Relaxed structures: In0.5Ga0.5As/In0.0625Al0.1875Ga0.75As on In0.25Al0.75As(001)

Each layer is strained to the substrate's lattice, and an alloy is one quasirandom cell.

Bulk In0.0625Al0.1875Ga0.75As, strained in its (001) plane (3 Al, 16 As, 12 Ga and 1 In atoms), relaxed in r2SCAN+rVV10:
32
Lattice="8.1614 0 0 0 8.1614 0 0 0 11.1955" pbc="T T T"
Ga 4.076 -0.001 0.705
In 8.159 0.002 0.701
Ga 0.004 4.082 0.693
Ga 4.079 4.08 0.699
As 2.041 4.082 2.102
As 6.123 4.081 2.1
As 2.128 0 2.182
As 6.024 0 2.187
Ga 2.058 2.057 3.526
Al 6.107 2.057 3.517
Ga 2.057 6.106 3.526
Al 6.107 6.105 3.517
As 0 2.04 4.896
As 4.084 2.054 4.92
As 0.001 6.121 4.895
As 4.083 6.108 4.918
Ga 0.003 4.082 6.295
Ga 4.078 4.082 6.298
Ga 0.003 8.16 6.298
Ga 4.078 8.16 6.3
As 2.041 0 7.699
As 6.121 0 7.698
As 2.053 4.08 7.676
As 6.107 4.078 7.674
Ga 2.057 2.055 9.076
Al 6.105 2.055 9.073
Ga 2.056 6.105 9.073
Ga 6.105 6.104 9.069
As 8.16 2.133 10.412
As 0 6.032 10.415
As 4.081 2.039 10.494
As 4.08 6.121 10.495

A superlattice of the two layers (5 Al, 48 As, 29 Ga and 14 In atoms), relaxed in r2SCAN:
96
Lattice="8.1614 0 0 0 8.1614 0 0 0 34.6827" pbc="T T T"
Ga 4.093 4.095 0.738
Ga 8.146 4.101 0.686
Ga 4.098 8.143 0.709
In 8.144 8.151 0.745
As 2.028 4.085 2.053
As 6.128 4.157 2.129
As 2.158 0.005 2.166
As 6.003 8.075 2.243
In 2.086 2.085 3.712
In 6.086 2.074 3.711
In 2.075 6.086 3.708
Ga 6.081 6.078 3.661
As 8.042 6.12 5.11
As 0.005 2.033 5.248
As 4.197 6.013 5.232
As 4.087 2.15 5.371
Ga 4.125 4.124 6.789
In 8.123 4.121 6.776
In 4.119 8.121 6.784
In 8.114 8.113 6.782
As 2.145 4.19 8.216
As 6.02 4.086 8.336
As 2.035 8.05 8.33
As 6.118 0.005 8.449
In 2.072 2.073 9.754
Ga 6.082 2.078 9.774
Ga 2.076 6.084 9.752
Ga 6.09 6.093 9.763
As 0.001 6.014 11.087
As 8.055 2.149 11.198
As 4.084 6.124 11.194
As 4.181 2.029 11.304
Ga 4.109 4.113 12.611
Ga 8.117 4.121 12.629
In 8.124 8.125 12.623
Ga 4.121 8.12 12.658
As 2.048 4.086 13.932
As 2.132 0 14.056
As 6.093 4.191 14.062
As 6.033 8.046 14.185
In 2.086 2.086 15.594
In 6.078 2.078 15.6
In 2.075 6.08 15.598
Ga 6.072 6.075 15.635
As 8.069 6.018 17.048
As 0.003 2.143 17.13
As 4.158 6.1 17.182
As 4.08 2.051 17.264
Ga 4.097 4.094 18.617
Ga 8.145 4.1 18.568
Ga 4.097 8.141 18.593
In 8.143 8.139 18.554
As 2.03 4.102 19.975
As 6.132 4.084 20.011
As 2.121 8.141 20.038
As 6.036 8.157 20.08
Ga 2.053 2.053 21.378
Al 6.112 2.053 21.405
Ga 2.053 6.108 21.413
Al 6.111 6.107 21.413
As 0.007 2.039 22.769
As 4.076 2.052 22.786
As 0.002 6.122 22.783
As 4.081 6.109 22.8
Ga 0.005 0.001 24.172
Ga 4.076 0.001 24.174
Ga 0.005 4.079 24.17
Ga 4.075 4.08 24.171
As 6.108 4.076 25.548
As 2.039 0.001 25.569
As 6.123 0.003 25.566
As 2.053 4.08 25.551
Ga 2.053 2.052 26.943
Al 6.109 2.052 26.944
Ga 2.053 6.11 26.942
Ga 6.109 6.109 26.938
As 0 2.129 28.286
As 0.002 6.039 28.293
As 4.08 2.031 28.351
As 4.078 6.132 28.356
Ga 4.079 4.079 29.728
In 0.001 0.007 29.785
Ga 4.074 0.004 29.775
Ga 0.007 4.08 29.759
As 2.064 4.076 31.146
As 6.103 4.08 31.133
As 2.136 0.009 31.27
As 6.02 0.004 31.262
Ga 2.085 2.078 32.612
Al 6.093 2.078 32.57
Ga 2.083 6.087 32.578
Al 6.093 6.088 32.56
As 8.148 2.126 33.918
As 0 6.044 33.886
As 4.112 2.061 34.031
As 4.093 6.097 33.998
